Relaxed structures: amorphous Zn52Ga23Si13Sn12 oxide

A learned potential made each cell by melting and quenching, and DFT then relaxed it at 0 K.

A cell of the glass, with its volume free (Ga10O57Si5Sn5Zn22), relaxed in r2SCAN+rVV10:
99
Lattice="10.6707 0 0 0 10.6707 0 0 0 10.6707" pbc="T T T"
O 8.898 1.427 0.205
O 6.167 5.575 0.166
O 1.192 3.707 0.332
Zn 8.855 7.922 0.297
O 0.821 1.02 0.398
Sn 2.659 10.656 0.768
Ga 10.35 2.535 0.933
Ga 10.387 10.207 0.984
O 6.213 1.862 1.113
O 8.928 3.893 1.075
O 4.514 9.841 1.134
O 7.54 9.76 1.213
Ga 7.733 0.861 1.705
O 1.358 9.413 1.65
Zn 2.618 5.887 1.812
Si 6.417 5.924 1.778
Zn 9.686 5.47 1.862
O 7.955 6.462 1.939
O 9.751 8.545 2.049
Zn 2.214 2.869 2.245
O 0.68 6.134 2.292
O 9.572 0.617 2.392
O 3.485 4.27 2.43
O 2.997 1.091 2.492
Zn 4.98 1.166 2.451
O 5.52 7.05 2.498
Zn 4.314 8.55 2.493
O 6.151 4.542 2.602
O 0.358 2.897 2.699
Zn 7.884 8.541 2.662
O 2.815 7.434 3.026
Sn 0.819 7.996 3.028
O 6.738 0.669 3.343
Si 4.782 4.118 3.426
O 4.925 2.591 3.923
Sn 10.348 1.547 4.013
Zn 2.817 0.208 4.232
O 4.39 9.691 4.176
O 7.134 8.5 4.403
O 1.598 9.286 4.51
O 8.771 2.621 4.589
Zn 5.979 6.652 4.573
Ga 6.168 10.064 4.609
O 4.708 5.098 4.688
Zn 6.626 2.202 4.783
O 1.429 1.294 5.018
O 10.339 7.72 5.008
Zn 3.093 7.975 5.012
O 9.573 0.034 5.167
Zn 8.529 4.358 5.43
O 7.576 5.967 5.398
Zn 8.493 7.593 5.509
Ga 0.124 9.446 5.633
O 2.192 6.494 5.911
O 6.535 0.551 5.958
O 4.728 7.353 5.97
Zn 8.585 1.351 6.331
Zn 3.707 5.492 6.296
O 7.2 3.19 6.446
Zn 0.488 6.462 6.578
O 9.999 4.938 6.71
Zn 1.223 1.107 6.955
O 10.406 2.324 7.005
O 4.008 9.558 7.142
Si 4.863 8.222 7.331
O 6.473 8.594 7.381
O 0.528 9.796 7.42
Ga 6.432 4.247 7.637
O 9.229 8.083 7.635
Si 10.456 3.759 7.72
Zn 6.555 10.602 7.75
O 4.772 4.936 7.778
O 2.637 1.724 8.041
O 8.363 0.575 8.076
O 1.216 4.247 8.395
O 7.492 5.644 8.379
Ga 7.606 7.512 8.371
Zn 3.675 0.14 8.544
Si 10.536 8.707 8.492
O 0.883 7.393 8.566
O 4.451 7.408 8.717
O 9.397 3.535 8.987
Ga 8.35 1.918 9.224
O 5.556 0.484 9.299
O 6.854 3.17 9.32
Zn 2.641 7.898 9.465
Sn 2.395 2.946 9.584
Ga 4.506 5.621 9.585
O 2.515 9.736 9.684
Zn 0.838 5.654 9.938
O 4.193 3.799 9.971
O 7.181 8.072 10.016
O 10.103 9.232 9.97
Sn 8.112 4.795 10.128
Ga 5.335 2.207 10.231
O 9.629 6.145 10.361
O 2.821 6.182 10.474
O 3.519 1.6 10.611
Zn 6.076 9.607 10.608

A cell of the glass, with its volume free (Ga10O59Si6Sn5Zn22), relaxed in r2SCAN+rVV10:
102
Lattice="10.6848 0 0 0 10.6848 0 0 0 10.6848" pbc="T T T"
O 5.168 2.954 0.066
Zn 10.409 8.912 0.198
Zn 9.909 1.83 0.365
O 7.919 2.393 0.352
Si 4.488 1.541 0.492
O 2.94 1.77 0.997
Zn 7.453 6.839 0.988
O 4.561 8.93 1.003
O 10.447 0.073 1.093
O 1.469 8.72 1.109
O 0.154 3.237 1.227
Zn 9.983 4.975 1.293
Sn 2.112 3.54 1.447
O 8.835 8.219 1.432
Zn 8.33 10.136 1.452
O 6.721 4.344 1.648
O 5.478 1.036 1.739
O 3.726 4.797 1.688
Ga 2.134 7.067 1.686
O 5.747 6.709 1.813
Sn 7.033 2.405 2.232
O 1.187 5.602 2.244
Si 4.875 7.995 2.271
Sn 1.153 10.183 2.474
O 8.072 0.787 2.73
Ga 5.287 4.948 2.714
O 9.092 5.664 2.905
O 3.409 7.563 2.92
Zn 9.275 7.642 3.222
Zn 5.084 10.654 3.307
O 2.142 3.28 3.417
O 2.974 10.45 3.422
O 5.45 3.083 3.494
O 5.653 8.791 3.476
O 0.263 8.693 3.585
O 8.392 3.178 3.656
Ga 1.398 4.888 3.975
O 0.52 0.68 4.099
Si 9.057 4.593 4.144
Zn 9.299 1.428 4.19
Zn 2.305 1.558 4.251
O 5.29 5.822 4.332
Zn 3.186 8.699 4.618
O 10.536 4.265 4.693
O 8.067 7.568 4.71
O 5.919 0.903 4.858
Si 5.275 2.41 4.975
O 8.837 10.308 5.081
O 2.026 5.969 5.261
Sn 6.19 7.406 5.271
O 3.701 2.25 5.378
Sn 10.605 9.582 5.381
O 8.279 5.134 5.49
Zn 3.908 5.93 5.794
O 4.4 7.956 5.877
O 1.91 9.361 5.94
Zn 7.462 0.432 6.067
O 6.041 3.269 6.089
O 9.04 2.039 6.236
O 10.31 7.847 6.344
Ga 8.763 6.8 6.4
Zn 7.886 3.543 6.539
Zn 1.516 4.916 6.826
O 5.88 5.925 6.97
O 1.272 2.972 7.081
O 3.542 4.523 7.107
O 0.427 0.117 7.201
Ga 3.118 2.614 7.174
O 7.38 7.937 7.164
O 3.108 0.621 7.434
Ga 10.499 1.878 7.353
Si 1.985 10.184 7.377
Ga 5.384 4.185 7.722
O 6.905 0.237 7.862
O 9.342 5.717 7.915
Zn 0.637 7.859 7.967
Zn 5.013 0.658 8.187
O 4.599 2.549 8.253
O 1.528 6.181 8.277
O 7.281 3.408 8.527
Ga 6.065 7.009 8.489
O 1.994 9.157 8.626
Zn 7.943 9.208 8.633
Zn 9.178 4.019 8.886
O 9.772 2.173 9.049
O 5.058 8.467 8.969
O 9.819 8.42 9.146
Zn 7.705 1.419 9.246
O 5.625 5.254 9.447
Ga 9.158 6.658 9.516
Si 1.604 5.833 9.837
O 7.429 7.39 9.775
Zn 3.388 8.6 9.916
O 4.545 0.366 10.063
O 2.156 4.325 10.162
O 7.675 10.306 10.31
Ga 6.861 3.998 10.411
Zn 5.884 9.593 10.405
Zn 4.143 4.738 10.476
O 8.534 5.097 10.539
O 0.152 6.198 10.499
O 2.741 6.783 10.578

A cell of the glass, with its volume free (Ga10O60Si6Sn5Zn23), relaxed in r2SCAN+rVV10:
104
Lattice="10.7149 0 0 0 10.7149 0 0 0 10.7149" pbc="T T T"
O 9.374 8.086 0.087
O 9.966 0.492 0.222
O 8.135 3.278 0.173
O 4.667 9.725 0.221
O 2.241 1.132 0.296
O 2.946 4.234 0.315
O 0.116 3.006 0.412
Sn 6.187 0.37 0.604
O 4.093 7.192 0.59
Ga 2.838 10.173 0.713
O 5.032 2.01 0.918
Si 8.028 8.57 0.887
O 6.798 7.51 0.983
Ga 9.269 2.129 1.131
Sn 6.365 3.521 1.181
Ga 3.593 5.605 1.444
O 9.73 5.808 1.462
Zn 1.521 3.558 1.619
Zn 10.313 9.833 1.659
O 7.526 1.387 1.784
Ga 5.11 8.279 1.757
O 0.74 8.225 2.139
O 5.004 4.719 2.241
O 8.605 9.081 2.292
O 2.002 5.483 2.422
O 5.919 9.889 2.436
Ga 0.428 6.456 2.502
O 3.217 9.781 2.508
O 7.345 3.955 2.875
O 9.596 2.336 3.004
O 0.617 10.665 3.139
O 1.788 2.766 3.331
O 4.933 7.206 3.286
Ga 1.697 9.172 3.414
Zn 4.567 0.187 3.623
Ga 5.957 5.581 3.605
Zn 7.437 9.671 3.705
Sn 7.614 2.052 3.83
O 5.601 1.788 3.865
Zn 8.946 4.725 3.855
O 7.652 6.371 3.965
O 10.608 5.691 4.139
Sn 0.373 1.573 4.201
Zn 1.469 4.338 4.483
O 8.263 0.365 4.66
Zn 4.706 3.103 4.903
O 1.712 8.204 4.916
Zn 4.846 8.245 4.88
O 8.304 3.315 5.244
O 5.608 4.715 5.179
Si 7.836 7.34 5.271
O 9.225 8.177 5.253
O 6.724 8.556 5.262
O 4.101 10.082 5.336
Zn 0.196 7.178 5.503
O 0.36 2.883 5.622
O 0.004 0.186 6.001
O 3.421 2.246 6.017
O 2.079 4.987 6.128
Zn 8.903 10.02 6.213
Zn 7.223 4.491 6.373
O 4.096 7.313 6.391
Zn 2.783 8.795 6.361
O 7.662 6.4 6.597
Zn 9.603 2.551 6.8
O 6.092 0.873 6.876
Sn 4.113 0.623 7.119
Ga 2.835 3.616 7.195
Zn 0.466 4.99 7.341
O 2.263 10.414 7.302
O 0.104 6.962 7.435
Si 0.693 0.1 7.484
O 9.425 4.284 7.627
O 4.341 4.853 7.681
Si 4.213 6.458 7.739
Zn 6.272 8.942 7.687
O 8.58 1.098 7.784
O 8.129 9.004 7.827
O 6.95 3.206 7.905
Zn 8.943 7.154 7.896
Si 7.027 1.55 8.016
O 4.561 9.582 8.168
O 0.565 1.484 8.314
O 10.691 9.663 8.385
O 3.928 2.19 8.535
O 1.62 3.881 8.544
O 2.925 6.903 8.692
O 5.444 7.164 8.673
Zn 5.29 3.606 8.817
Zn 0.973 8.037 8.936
Zn 8.591 4.011 9.24
Zn 8.962 10.274 9.213
O 6.526 1.179 9.499
Ga 3.923 8.384 9.627
Zn 2.008 5.305 9.695
O 8.524 6.041 9.669
Ga 0.664 1.554 10.124
Zn 6.514 6.367 10.109
O 0.514 6.453 10.102
O 2.227 9.049 10.127
O 5.808 4.625 10.335
Zn 3.538 2.459 10.423
O 7.544 9.771 10.616
Si 9.744 6.472 10.709

A cell of the glass, with its volume free (Ga10O57Si5Sn5Zn22), relaxed in r2SCAN+rVV10:
99
Lattice="10.6599 0 0 0 10.6599 0 0 0 10.6599" pbc="T T T"
O 3.656 1.528 0.204
Zn 8.232 1.506 0.248
O 4.856 9.662 0.158
O 9.655 0.175 0.321
Zn 4.288 7.669 0.614
Zn 6.664 3.811 0.69
O 0.425 5.681 0.753
O 6.223 7.329 0.782
O 1.086 3.028 0.941
Si 1.582 4.515 0.96
Zn 5.159 0.812 1.076
O 7.987 5.315 1.12
Zn 1.911 1.329 1.198
O 2.515 7.949 1.178
O 10.337 8.146 1.438
O 6.761 1.862 1.565
O 7.613 9.617 1.599
Si 6.856 6.208 1.836
O 5.762 5.013 2.154
Sn 9.655 9.886 2.167
Sn 1.175 7 2.318
O 2.227 5.085 2.365
O 0.86 0.09 2.536
Zn 3.098 9.21 2.642
O 4.186 0.12 2.698
Zn 6.412 8.816 2.992
O 9.143 0.971 3.139
O 7.388 7.038 3.137
O 4.682 8.043 3.153
O 2.504 2.054 3.332
Sn 7.214 1.435 3.51
Ga 0.434 1.45 3.734
Si 3.85 1.264 3.796
O 0.121 6.255 3.827
O 1.873 8.269 3.817
O 5.207 2.21 3.873
Zn 5.963 4.088 3.855
O 0.124 3.231 3.986
Zn 1.998 3.954 3.993
O 9.415 8.998 4.083
Zn 9.009 6.901 4.22
O 6.775 10.288 4.314
O 7.695 3.142 4.366
Ga 4.349 7.044 4.617
O 2.885 5.915 4.895
Zn 0.639 9.253 4.901
O 5.437 5.537 4.989
Ga 9.402 3.754 5.098
O 3.652 0.544 5.273
Ga 1.206 6.522 5.35
O 0.5 0.446 5.372
Ga 8.084 9.455 5.369
O 8.78 5.392 5.482
O 2.645 3.24 5.814
Zn 7.042 5.973 5.882
O 7.884 7.814 6.1
Zn 3.984 4.815 6.177
O 4.688 7.861 6.266
O 0.665 5.083 6.372
O 0.67 7.956 6.371
O 9.947 2.749 6.614
Zn 4.348 9.664 6.593
O 8.374 0.091 6.681
Ga 10.047 0.923 6.709
Sn 3.89 1.878 6.79
O 5.196 3.381 6.82
O 5.349 0.556 7.353
Ga 1.589 3.744 7.384
O 6.683 5.697 7.809
Ga 7.074 0.827 7.899
O 7.66 2.602 7.899
O 3.016 5.072 7.882
Zn 10.603 5.883 7.924
Zn 1.548 8.664 7.931
O 2.97 9.89 7.926
Zn 5.353 7.198 7.998
Zn 8.167 7.324 7.98
Ga 6.346 3.913 8.18
O 2.661 2.336 8.283
O 10.253 1.098 8.588
Ga 9.479 2.929 8.551
O 6.751 8.443 8.665
O 0.292 4.043 8.764
O 1.488 6.905 9.022
O 10.537 9.198 8.989
Si 2.821 5.985 9.2
O 9.352 6.514 9.208
O 4.12 6.899 9.449
Zn 3.342 10.615 9.642
O 7.208 0.352 9.677
Si 0.041 10.632 9.732
Zn 3.698 3.115 9.81
O 5.559 3.639 9.805
O 8.718 3.232 10.244
Zn 10.643 7.648 10.234
O 1.504 0.094 10.348
O 2.703 4.839 10.413
Sn 6.762 9.18 10.466
Zn 9.432 5.006 10.597

A cell of the glass, with its volume free (Ga10O59Si6Sn5Zn22), relaxed in r2SCAN+rVV10:
102
Lattice="10.7654 0 0 0 10.7654 0 0 0 10.7654" pbc="T T T"
O 3.544 2.159 0.175
Ga 5.199 7.136 0.238
O 8.938 0.504 0.308
Zn 1.46 9.739 0.317
O 1.106 1.006 0.503
Zn 6.739 10.21 0.628
O 8.196 8.689 0.8
O 5.199 4.095 0.978
O 3.573 6.752 0.996
Zn 3.271 4.15 1.094
O 3.264 10.278 1.106
Zn 5.366 2.169 1.237
Ga 10.071 8.126 1.249
O 1.01 7.181 1.31
O 6.533 6.6 1.405
Ga 2.608 1.332 1.643
O 7.897 3.025 1.621
Zn 9.901 3.255 1.8
Zn 6.816 4.748 1.895
O 0.173 9.642 2.015
Zn 9.417 0.131 2.218
O 5.817 9.311 2.161
O 2.325 3.092 2.449
Ga 2.523 6.918 2.502
O 9.172 7.105 2.541
Sn 7.367 8.049 2.637
O 4.423 1.336 2.674
O 10.575 4.64 2.797
Sn 4.191 10.09 2.983
O 9.654 1.758 3.277
O 2.846 8.524 3.291
O 8.314 9.731 3.288
O 2.162 0.391 3.398
Ga 1.287 9.537 3.455
Zn 7.792 2.574 3.649
Ga 1.322 4.228 3.724
O 2.675 5.582 3.727
O 7.198 4.432 3.873
Zn 10.056 6.258 3.929
Zn 2.987 2.006 4.236
O 6.444 7.294 4.324
O 6.887 1.135 4.646
O 0.461 8.725 4.83
Ga 10.495 1.858 4.95
O 1.284 2.769 4.946
O 4.61 10.06 4.917
Zn 8.288 10.485 5.007
O 0.538 5.495 5.171
Sn 7.008 5.639 5.423
O 4.366 2.313 5.467
Zn 5.864 8.728 5.496
O 8.837 6.559 5.621
O 10.216 0.189 5.699
Zn 2.325 6.095 5.695
Si 5.77 1.535 5.784
O 9.158 2.809 5.856
Si 0.422 9.689 6.147
Zn 10.026 4.79 6.347
O 7.703 9.189 6.295
O 6.505 2.84 6.477
O 5.321 5.606 6.502
Zn 4.352 3.817 6.807
O 1.86 10.055 6.762
O 2.984 7.358 6.924
Zn 3.801 10.183 6.865
O 5.564 0.506 7.003
Si 8.02 2.988 7.045
O 2.576 4.567 7.007
Ga 8.866 7.897 6.962
O 7.987 4.636 7.067
O 10.473 8.751 7.285
O 5.251 8.686 7.415
Ga 4.622 6.96 7.671
Zn 6.723 10.057 7.85
Zn 1.618 8.227 8.047
O 10.333 4.309 8.183
O 8.226 2.104 8.362
O 8.258 7.026 8.468
Sn 1.459 4.659 8.611
O 4.348 3.122 8.683
O 3.531 0.466 8.841
Zn 8.714 5.217 8.89
O 0.966 6.585 8.953
O 8.226 9.869 8.987
O 10.541 0.634 9.065
O 1.72 2.472 9.11
Si 3.386 1.987 9.334
O 4.985 6.224 9.357
Zn 5.489 4.36 9.763
Zn 7.599 8.095 9.828
O 2.503 8.571 9.811
Si 9.527 10.334 9.812
Si 0.468 1.783 9.997
O 7.445 4.25 9.967
Zn 4.039 9.806 10.053
O 5.711 8.802 10.259
O 10.446 9.078 10.309
Sn 8.033 2.361 10.385
O 2.238 4.905 10.433
Ga 2.027 6.826 10.504
O 10.143 2.866 10.585
O 6.391 1.201 10.7

A cell of the glass, with its volume free (Ga10O60Si5Sn6Zn23), relaxed in r2SCAN+rVV10:
104
Lattice="10.7524 0 0 0 10.7524 0 0 0 10.7524" pbc="T T T"
O 8.274 0.099 0.047
Sn 9.092 4.401 0.281
Zn 1.084 10.618 0.256
O 7.12 8.258 0.353
O 0.11 8.922 0.537
O 3.031 10.452 0.499
Zn 6.248 6.397 0.688
Si 4.335 0.661 0.807
O 3.924 2.219 0.854
O 7.764 2.862 0.899
O 9.937 6.343 0.933
O 4.791 4.938 1.014
O 4.432 7.774 0.988
O 1.937 6.267 1.209
Zn 9.179 10.019 1.548
O 7.666 5.311 1.588
Ga 3.669 6.215 1.777
O 10.654 0.602 1.858
Ga 0.822 4.884 1.85
Zn 6.403 9.145 1.964
O 10.031 3.81 2.093
Zn 0.614 7.705 2.083
Zn 3.496 9.194 2.113
O 4.941 10.694 2.166
Zn 4.08 3.514 2.326
Zn 7.135 3.604 2.56
O 2.231 3.952 2.726
Ga 9.921 2.082 2.776
O 9.276 8.447 2.777
Sn 8.725 6.51 2.855
O 6.672 7.384 2.991
O 7.515 10.335 3.027
O 1.865 8.737 3.07
O 5.555 2.897 3.349
O 10.725 6.166 3.309
Zn 0.871 10.521 3.422
Zn 6.176 0.923 3.516
O 4.403 5.941 3.497
O 8.29 2.27 3.614
O 4.463 8.473 3.917
Si 5.397 7.125 4.02
O 0.505 2.014 4.137
Ga 8.539 9.423 4.337
Ga 1.78 3.332 4.382
O 8.057 5.336 4.427
O 2.51 10.647 4.442
O 10.022 10.533 4.614
Ga 2.823 8.803 4.839
Zn 8.396 3.51 5.093
Zn 5.089 3.076 5.204
Zn 0.188 6.662 5.2
O 5.292 0.931 5.286
O 1.09 4.656 5.435
O 9.124 7.835 5.395
O 3.11 2.665 5.452
O 6.021 7.026 5.534
Ga 10.515 1.179 5.744
O 1.65 7.749 5.886
O 7.416 9.751 5.93
Sn 3.417 0.658 6.011
Ga 7.945 6.428 5.986
O 7.012 2.689 6.192
O 9.886 2.928 6.257
Zn 6.957 0.783 6.396
O 3.818 9.42 6.444
Si 0.02 4.281 6.621
O 9.842 5.607 6.626
Zn 5.702 8.735 6.599
O 1.4 0.958 6.793
O 4.756 4.253 6.821
Zn 9.015 9.087 7.005
O 9.937 0.101 7.316
O 7.361 5.127 7.409
Zn 2.978 3.252 7.507
Ga 6.325 3.616 7.586
O 7.507 7.55 7.642
Ga 1.916 7.93 7.713
O 3.866 1.475 7.795
O 0.965 3.865 7.893
Si 0.665 0.14 8.042
Zn 4.357 5.685 8.022
O 7.15 0.551 8.399
O 3.452 7.266 8.412
O 1.366 9.51 8.409
Si 7.34 6.249 8.596
Zn 4.991 0.315 8.653
O 5.565 9.178 8.683
O 0.766 6.85 8.837
O 9.181 8.903 8.977
O 3.28 4.391 9.12
Zn 0.185 2.79 9.346
O 6.11 3.09 9.303
O 0.694 0.977 9.442
O 9.008 3.08 9.417
O 5.92 6.202 9.39
Zn 1.658 5.286 9.532
O 8.599 6.011 9.607
Sn 7.363 9.533 9.576
Zn 4.479 8.009 9.829
Sn 7.513 1.801 10.014
Sn 10.11 7.523 10.048
Zn 4.533 3.617 10.326
O 5.576 0.541 10.494
O 0.444 4.254 10.669
